Relaxed structures: Fm-3m ScB12(110) on I41/amd Sn(101)

2 cells of ScB12(110) on 4 of Sn(101), with [1-12] along [1-1-1]; the film is strained by +3.4% and −3.0% in the plane and −0.2% along its normal. The learned potential PET-MAD placed the film on the substrate, for up to three pairs of terminations. DFT then relaxed up to 6 Å on each side of the interface, with the rest of the substrate held and the rest of the film rigid, and the same atoms of each slab alone.

The interface (96 B, 8 Sc and 40 Sn atoms), relaxed in r2SCAN+rVV10:
144
Lattice="-8.8473 0 0 3.2769 -8.7727 0 0 0 35.84" pbc="T T F"
Sn -5.461 -4.799 6.675
Sn -1.038 -4.799 6.675
Sn -4.888 -0.412 6.675
Sn -0.464 -0.412 6.675
Sn -3.852 -7.27 7.28
Sn 0.572 -7.27 7.28
Sn -7.702 -2.884 7.28
Sn -3.278 -2.884 7.28
Sn -6.577 -5.774 9.343
Sn -2.153 -5.774 9.343
Sn -6.003 -1.388 9.343
Sn -1.58 -1.388 9.343
Sn -4.929 -8.211 10.008
Sn -0.505 -8.211 10.008
Sn -4.356 -3.825 10.008
Sn 0.068 -3.825 10.008
Sn -3.277 -6.759 12.137
Sn 1.147 -6.759 12.137
Sn -7.127 -2.373 12.137
Sn -2.704 -2.373 12.137
Sn -5.489 -4.818 12.836
Sn -1.065 -4.818 12.836
Sn -4.915 -0.432 12.836
Sn -0.492 -0.432 12.836
Sn -4.384 -7.802 14.932
Sn -0.024 -7.746 14.865
Sn -3.788 -3.325 14.898
Sn 0.519 -3.41 14.996
Sn -2.265 -5.849 15.423
Sn -6.104 -1.554 15.394
Sn -1.656 -1.379 15.397
Sn 2.184 -5.885 15.534
Sn -1.147 -8.706 17.946
Sn -3.423 -3.517 18.085
Sn -5.135 -5.812 18.187
Sn 0.482 -6.337 18.258
Sn -0.568 -3.661 18.301
Sn -3.962 -8.41 18.374
Sn -6.363 -2.817 18.378
Sn -1.491 -0.458 18.394
Sc -2.347 -6.146 20.11
B -3.555 -1.005 20.063
B -6.332 -5.396 20.206
B -4.376 -2.509 20.164
B 1.644 -6.869 20.298
Sc 0.482 -1.675 20.304
B -3.69 -4.068 20.594
B 2.295 -8.399 20.701
B -3.693 -8.254 20.7
B -0.841 -8.226 20.659
B -0.023 -6.724 20.693
B -6.847 -3.865 20.746
B -0.789 -3.739 20.67
B -6.002 -2.37 20.739
B -4.698 -5.425 20.759
B -1.992 -1.006 20.781
B 0.785 -8.091 21.484
B -0.54 -5.25 21.529
B -2.239 -4.08 21.479
B -5.18 -3.759 21.468
B -5.137 -8.367 21.592
B -2.231 -8.215 21.568
B -4.221 -6.84 21.625
B 0.608 -3.853 21.63
B -1.504 -2.431 21.647
B -6.477 -0.925 21.616
B -2.739 -6.81 22.604
Sc 2.175 -6.04 22.585
B -1.882 -5.368 22.607
B 0.036 -2.42 22.602
Sc -3.976 -1.581 22.563
B -7.932 -0.972 22.614
B 0.778 -8.165 23.224
B -5.255 -3.794 23.216
B -2.136 -8.307 23.33
B -5.172 -8.21 23.346
B -2.388 -3.8 23.277
B -4.267 -6.717 23.402
B -0.336 -5.343 23.37
B 0.654 -3.916 23.35
B -1.49 -2.327 23.401
B -6.406 -0.969 23.408
B -0.692 -8.32 24.124
B 2.247 -8.184 24.135
B -6.739 -3.942 24.124
B -3.797 -3.788 24.119
B -3.635 -8.182 24.244
B 0.178 -6.761 24.19
B -4.773 -5.272 24.196
B -0.863 -3.803 24.234
B -5.879 -2.387 24.197
B -2.01 -0.885 24.191
B 1.7 -6.795 25.102
Sc -2.291 -6.019 25.094
B -6.285 -5.344 25.098
B -4.362 -2.408 25.102
Sc 0.494 -1.632 25.094
B -3.5 -0.958 25.098
B 2.32 -8.321 25.862
B -0.706 -8.214 25.892
B -3.616 -8.148 25.946
B -3.743 -3.935 25.862
B -6.768 -3.828 25.892
B -0.831 -3.762 25.946
B 0.173 -6.692 25.982
B -4.826 -5.309 26.012
B -5.889 -2.305 25.982
B -2.041 -0.923 26.012
B -5.141 -8.319 26.807
B -2.113 -8.271 26.767
B 0.873 -8.071 26.763
B -4.338 -6.75 26.818
B -0.354 -5.3 26.834
B -2.356 -3.932 26.807
B 0.672 -3.885 26.767
B -5.189 -3.684 26.763
B -1.553 -2.364 26.818
B -6.416 -0.914 26.834
Sc 2.101 -6.032 27.494
Sc -3.961 -1.645 27.494
B -1.898 -5.423 27.674
B -7.96 -1.036 27.674
B -2.779 -6.873 27.809
B 0.006 -2.487 27.809
B -1.99 -8.389 28.52
B 1.011 -7.916 28.511
B 0.795 -4.003 28.52
B -5.051 -3.53 28.511
B -4.424 -6.678 28.583
B -1.639 -2.292 28.583
B -4.931 -8.528 28.816
B -0.579 -5.227 28.774
B -2.146 -4.142 28.816
B -6.641 -0.841 28.774
B -0.113 -6.818 29.137
B -6.175 -2.431 29.137
B 2.357 -8.69 29.187
B -0.426 -8.524 29.185
B -3.408 -7.87 29.184
B -5.136 -5.147 29.208
B -3.705 -4.303 29.187
B -6.488 -4.137 29.185
B -0.622 -3.484 29.184
B -2.351 -0.76 29.208

The strained slab of Fm-3m ScB12(110) alone (96 B and 8 Sc atoms), relaxed in r2SCAN+rVV10:
104
Lattice="-8.8473 0 0 3.2769 -8.7727 0 0 0 22.4" pbc="T T F"
Sc -2.414 -6.169 6.642
B -6.647 -5.429 6.648
Sc 0.371 -1.783 6.642
B -3.862 -1.044 6.647
B 1.739 -7.011 6.756
B -4.323 -2.626 6.756
B 2.246 -8.546 7.07
B -0.735 -8.254 7.095
B -3.816 -4.16 7.069
B -6.797 -3.868 7.095
B -3.583 -8.029 7.245
B 0.028 -6.72 7.233
B -0.798 -3.642 7.245
B -6.034 -2.334 7.233
B -4.948 -5.39 7.384
B -2.163 -1.004 7.384
B -5.071 -8.513 7.943
B -2.286 -4.127 7.943
B -0.556 -5.238 8.006
B -6.618 -0.852 8.006
B -2.14 -8.29 8.088
B 0.866 -8.078 8.06
B 0.645 -3.903 8.088
B -5.197 -3.692 8.06
B -4.445 -6.838 8.246
B -1.66 -2.452 8.246
B -2.798 -6.862 8.987
B -0.013 -2.475 8.987
B -1.923 -5.409 9.065
B -7.985 -1.022 9.065
Sc 2.1 -6.006 9.181
Sc -3.962 -1.62 9.181
B -5.19 -8.179 9.746
B -2.405 -3.793 9.746
B -2.159 -8.329 9.839
B 0.777 -8.162 9.787
B 0.626 -3.943 9.839
B -5.285 -3.775 9.787
B -0.402 -5.365 9.886
B -6.464 -0.979 9.886
B -4.258 -6.726 9.965
B -1.473 -2.34 9.965
B 2.265 -8.178 10.646
B -3.797 -3.792 10.646
B -0.721 -8.324 10.66
B 0.132 -6.766 10.74
B -6.783 -3.938 10.66
B -5.93 -2.38 10.74
B -3.658 -8.195 10.759
B -4.76 -5.272 10.755
B -0.873 -3.809 10.759
B -1.975 -0.886 10.755
B 1.684 -6.804 11.633
Sc -2.307 -6.028 11.625
B -6.302 -5.353 11.628
B -4.378 -2.417 11.633
Sc 0.478 -1.642 11.625
B -3.516 -0.967 11.628
B 2.303 -8.331 12.393
B -0.722 -8.223 12.422
B -3.759 -3.944 12.393
B -6.784 -3.837 12.422
B -3.632 -8.158 12.476
B 0.156 -6.701 12.512
B -4.842 -5.319 12.542
B -0.847 -3.771 12.476
B -5.906 -2.315 12.512
B -2.057 -0.932 12.542
B -5.158 -8.328 13.337
B -2.129 -8.28 13.298
B 0.857 -8.08 13.293
B -4.354 -6.759 13.349
B -2.372 -3.942 13.337
B 0.656 -3.894 13.298
B -5.205 -3.694 13.293
B -1.569 -2.373 13.349
B -0.37 -5.31 13.365
B -6.432 -0.923 13.365
Sc 2.085 -6.041 14.025
Sc -3.977 -1.655 14.025
B -1.915 -5.432 14.205
B -7.977 -1.046 14.205
B -2.795 -6.883 14.34
B -0.01 -2.496 14.34
B 0.995 -7.925 15.042
B -5.067 -3.539 15.042
B -2.006 -8.399 15.05
B -4.44 -6.687 15.113
B 0.779 -4.012 15.05
B -1.655 -2.301 15.113
B -4.947 -8.537 15.347
B -0.595 -5.236 15.304
B -2.162 -4.151 15.347
B -6.657 -0.85 15.304
B 2.341 -8.699 15.718
B -0.442 -8.533 15.716
B -3.424 -7.88 15.715
B -0.129 -6.827 15.668
B -5.152 -5.156 15.739
B -3.721 -4.312 15.718
B -6.504 -4.147 15.716
B -0.638 -3.493 15.715
B -6.191 -2.441 15.668
B -2.367 -0.77 15.739

The interface (96 B, 8 Sc and 40 Sn atoms), relaxed in r2SCAN+rVV10:
144
Lattice="-8.8473 0 0 3.2769 -8.7727 0 0 0 36" pbc="T T F"
Sn -5.461 -4.799 6.556
Sn -1.038 -4.799 6.556
Sn -4.888 -0.412 6.556
Sn -0.464 -0.412 6.556
Sn -3.852 -7.27 7.161
Sn 0.572 -7.27 7.161
Sn -7.702 -2.884 7.161
Sn -3.278 -2.884 7.161
Sn -6.577 -5.774 9.223
Sn -2.153 -5.774 9.223
Sn -6.003 -1.388 9.223
Sn -1.58 -1.388 9.223
Sn -4.929 -8.211 9.888
Sn -0.505 -8.211 9.888
Sn -4.356 -3.825 9.888
Sn 0.068 -3.825 9.888
Sn -3.277 -6.759 12.017
Sn 1.147 -6.759 12.017
Sn -7.127 -2.373 12.017
Sn -2.704 -2.373 12.017
Sn -5.489 -4.818 12.716
Sn -1.065 -4.818 12.716
Sn -4.915 -0.432 12.716
Sn -0.492 -0.432 12.716
Sn -4.297 -7.675 14.668
Sn 0.607 -3.37 14.685
Sn -3.826 -3.356 14.817
Sn 0.068 -7.633 14.891
Sn -1.684 -1.436 15.22
Sn -6.145 -1.477 15.348
Sn -6.484 -5.798 15.667
Sn -2.141 -5.718 15.66
Sn -3.946 -0.193 17.947
Sn -4.165 -6.45 17.966
Sn -0.837 -1.422 17.963
Sn -1.049 -4.36 18.096
Sn -6.948 -3.874 18.081
Sn -6.897 -0.473 18.062
Sn 1.756 -7.18 18.556
Sn -3.912 -3.215 18.576
B -3.976 -5.617 20.197
B -0.164 -8.209 20.302
B 2.035 -5.514 20.343
B -0.918 -4.93 20.328
B -1.178 -1.325 20.256
B -6.949 -0.6 20.349
B -5.329 -6.678 20.427
B -6.228 -3.844 20.361
B -3.982 -1.141 20.383
B -2.573 -2.275 20.532
B -0.753 -6.683 20.933
B -2.468 -5.532 20.91
B 0.322 -1.155 20.944
B -6.754 -2.319 21.003
B 0.514 -5.386 21.11
B -5.512 -1.012 21.121
B -4.713 -8.231 21.235
B -5.359 -5.105 21.165
B -2.541 -0.647 21.172
B -1.94 -3.833 21.289
B -2.987 -8.301 21.766
B -0.208 -3.909 21.786
B -2.126 -6.856 21.947
B 0.674 -2.477 21.968
Sc 1.853 -7.418 22.147
Sc -4.252 -3.073 22.141
B -2.567 -5.221 22.722
B 0.237 -0.854 22.74
B 0.408 -5.344 22.832
B -5.639 -0.957 22.844
B -4.39 -8.156 22.942
B -0.663 -6.756 22.873
B -5.451 -5.187 22.874
B -6.715 -2.378 22.907
B -2.632 -0.749 22.883
B -1.606 -3.77 22.971
B 1.846 -5.347 23.672
B -3.937 -5.246 23.674
B -4.195 -0.963 23.669
B -1.13 -0.872 23.684
B -0.118 -8.159 23.769
B -4.89 -6.714 23.774
B -1.07 -5.233 23.756
B -6.175 -3.792 23.776
B -2.117 -2.318 23.777
B -7.116 -0.838 23.757
B 1.473 -8.24 24.556
B 2.372 -6.786 24.558
B -4.587 -3.851 24.584
B -3.694 -2.399 24.563
Sc -2.485 -7.558 24.662
Sc 0.296 -3.167 24.663
B -3.976 -5.39 25.414
B 1.873 -5.294 25.438
B -1.191 -1.004 25.414
B -4.189 -0.908 25.438
B -0.02 -8.178 25.542
B -1.059 -5.246 25.474
B -6.082 -3.791 25.542
B -7.121 -0.86 25.474
B -5.041 -6.766 25.555
B -2.256 -2.38 25.555
B -4.552 -8.21 26.321
B 0.46 -5.356 26.291
B -1.766 -3.824 26.321
B -5.602 -0.969 26.291
B -0.552 -6.787 26.377
B -2.599 -5.381 26.354
B -5.418 -5.185 26.386
B -6.615 -2.401 26.377
B 0.186 -0.995 26.354
B -2.633 -0.799 26.386
Sc 1.912 -7.42 27.037
Sc -4.15 -3.034 27.037
B -3.012 -8.356 27.206
B -2.119 -6.893 27.165
B -0.227 -3.97 27.206
B 0.666 -2.506 27.165
B 0.496 -5.471 28.021
B -5.566 -1.084 28.021
B -4.611 -8.237 28.065
B -5.322 -5.058 28.124
B -1.826 -3.85 28.065
B -2.537 -0.672 28.124
B -0.773 -6.741 28.235
B -2.472 -5.565 28.226
B -6.835 -2.354 28.235
B 0.313 -1.179 28.226
B -0.925 -5.068 28.787
B -6.987 -0.682 28.787
B -5.083 -6.753 28.932
B -2.298 -2.367 28.932
B -0.217 -8.23 29.019
B 1.932 -5.433 28.994
B -6.279 -3.844 29.019
B -4.13 -1.047 28.994
B -3.95 -5.546 29.111
B -1.164 -1.159 29.111
B 1.437 -8.418 29.449
B -4.625 -4.032 29.449
Sc -2.622 -7.599 29.512
B 2.178 -6.98 29.547
Sc 0.164 -3.212 29.512
B -3.884 -2.594 29.547

The strained slab of Fm-3m ScB12(110) alone (96 B and 8 Sc atoms), relaxed in r2SCAN+rVV10:
104
Lattice="-8.8473 0 0 3.2769 -8.7727 0 0 0 22.4" pbc="T T F"
B -1.252 -8.673 6.547
B -3.757 -6.168 6.542
B -4.964 -5.064 6.523
B -3.33 -1.019 6.528
B 0.229 -8.229 6.838
B -5.229 -6.627 6.858
B -0.8 -5.031 6.88
B -7.487 -1.06 6.853
B -2.324 -5.704 7.213
B -5.968 -0.38 7.204
B -6.465 -5.481 7.339
B -5.858 -3.909 7.276
B -2.434 -2.174 7.281
B -1.816 -0.603 7.318
B -4.286 -8.039 7.373
B -0.732 -6.83 7.361
B 0.663 -5.405 7.495
B -0.101 -0.697 7.46
B -1.885 -3.855 7.596
B -6.401 -2.229 7.594
B -0.139 -3.806 7.982
B 0.701 -2.28 7.976
Sc -4.14 -3.046 8.518
B -2.987 -8.138 8.644
Sc 1.924 -7.445 8.562
B -2.014 -6.721 8.651
B -2.631 -5.049 8.923
B -5.649 -1.04 8.912
B -5.724 -4.975 8.99
B -2.544 -1.103 8.969
B -4.588 -8.054 9.178
B -0.399 -6.79 9.157
B 0.297 -0.97 9.238
B 0.275 -5.117 9.254
B -1.394 -3.865 9.314
B -6.906 -2.212 9.315
B -4.111 -5.115 9.827
B -4.159 -0.984 9.802
B 0.028 -8.264 9.976
B -5.034 -6.599 9.998
B -1.254 -5.489 9.986
B 1.755 -5.231 10.006
B -1.174 -0.882 10.005
B -7.022 -0.595 9.979
B -6.268 -3.673 10.099
B -2.042 -2.404 10.101
B -3.703 -2.361 10.841
B 1.483 -8.195 10.926
B 2.317 -6.716 10.884
B -4.614 -3.773 10.891
Sc -2.539 -7.456 11.089
Sc 0.26 -3.105 11.096
B -4.003 -5.339 11.695
B 1.847 -5.243 11.72
B -1.218 -0.953 11.695
B -4.216 -0.857 11.72
B -0.047 -8.126 11.823
B -5.068 -6.715 11.836
B -1.086 -5.195 11.755
B -6.109 -3.74 11.823
B -2.282 -2.329 11.836
B -7.148 -0.809 11.755
B -4.578 -8.159 12.602
B -2.625 -5.33 12.635
B 0.433 -5.304 12.573
B -1.793 -3.772 12.602
B -5.629 -0.918 12.573
B 0.16 -0.944 12.635
B -0.579 -6.736 12.658
B -5.445 -5.134 12.667
B -6.641 -2.35 12.658
B -2.659 -0.748 12.667
Sc 1.886 -7.369 13.318
Sc -4.176 -2.982 13.318
B -2.146 -6.841 13.447
B 0.64 -2.455 13.447
B -3.039 -8.305 13.487
B -0.253 -3.918 13.487
B -4.638 -8.186 14.346
B 0.47 -5.419 14.302
B -1.852 -3.799 14.346
B -5.592 -1.033 14.302
B -5.349 -5.007 14.405
B -2.564 -0.621 14.405
B -0.799 -6.69 14.516
B -2.499 -5.514 14.507
B -6.862 -2.303 14.516
B 0.286 -1.128 14.507
B -0.951 -5.017 15.068
B -7.013 -0.631 15.068
B -5.11 -6.702 15.213
B -2.324 -2.316 15.213
B -0.243 -8.179 15.3
B 1.906 -5.382 15.275
B -6.305 -3.793 15.3
B -4.156 -0.996 15.275
B -3.976 -5.494 15.392
B -1.191 -1.108 15.392
B 1.411 -8.367 15.73
B -4.651 -3.98 15.73
Sc -2.648 -7.548 15.793
B 2.152 -6.929 15.829
Sc 0.137 -3.161 15.793
B -3.91 -2.543 15.829
